Computed properties of ScW2B4 (Immm)

ScW2B4 was derived from ScNb2B4 (Immm; itself a constructed crystal) by replacing Nb by W.

Method
We optimised the atoms and lattice with plane-wave r2SCAN, keeping the symmetry. For comparison we relaxed it with the hybrid HSE06 and PBEsol.

Computing times, on virtual CPUs of a shared AMD EPYC server
Method | k-points | One run
r2SCAN | 11×11×11 | 70 s on 1 CPU
PBEsol | 11×11×11 | 38 s on 1 CPU
r2SCAN+rVV10+SOC | 11×11×11 | 57 s on 2 CPUs
HSE06 | 9×9×9 | 31 s on 6 CPUs
One run is the wall time to compute the 7-atom cell from scratch, at fixed geometry with those k-points, plus any analysis of its bands, orbitals and charges, which differs between methods.

The resistivity is only the part that phonons cause in a perfect, ordered crystal, by the Boltzmann equation with harmonic phonons and no thermal expansion. In tests, half of 74 compounds measured 1.1 to 2 times r2SCAN's value, or 1.2 to 2.1 times PBEsol's, in part from their defects. A quarter measured more, carbides often several times as much, and a few about a third less than was computed. Spin-orbit coupling is left out, and can matter with W: in tests with Ta, W, Re, Ir and Pt, leaving it out put the resistivity 4 to 36% low. The mean over directions is the inverse of the mean conductivity, and is near a polycrystal's value. HSE06 tends to make a metal's bands too wide and its moments too large, so a GGA is often nearer to measurement.

Structure
The crystal is orthorhombic (Immm). Its primitive cell in POSCAR format:
ScW2B4
1.0
-3.1101 0 0
0 3.2689 0
1.555 -1.6345 -6.8749
B Sc W
4 1 2
Direct
0.5669 0.5669 0.1338
0.4331 0.4331 0.8662
0.1362 0.6362 0.2724
0.8638 0.3638 0.7276
0 0 0
0.3122 0.8122 0.6244
0.6878 0.1878 0.3756

Properties
Property | Method and value
Formation energy (eV/atom) | r2SCAN gives −0.666, HSE06 gives −0.680, PBEsol gives −0.698
Volume per atom (Å³) | r2SCAN gives 9.98, HSE06 gives 9.91, PBEsol gives 9.85
Resistivity from phonons at 300 K (mean over directions), in μΩ cm | r2SCAN gives 16.4, PBEsol gives 16.1
Bulk modulus (GPa) | PBEsol gives 296

It has no band gap in r2SCAN. It has none in HSE06 either.

Stability
At 0 K, r2SCAN finds no imaginary vibration in a supercell of 448 atoms.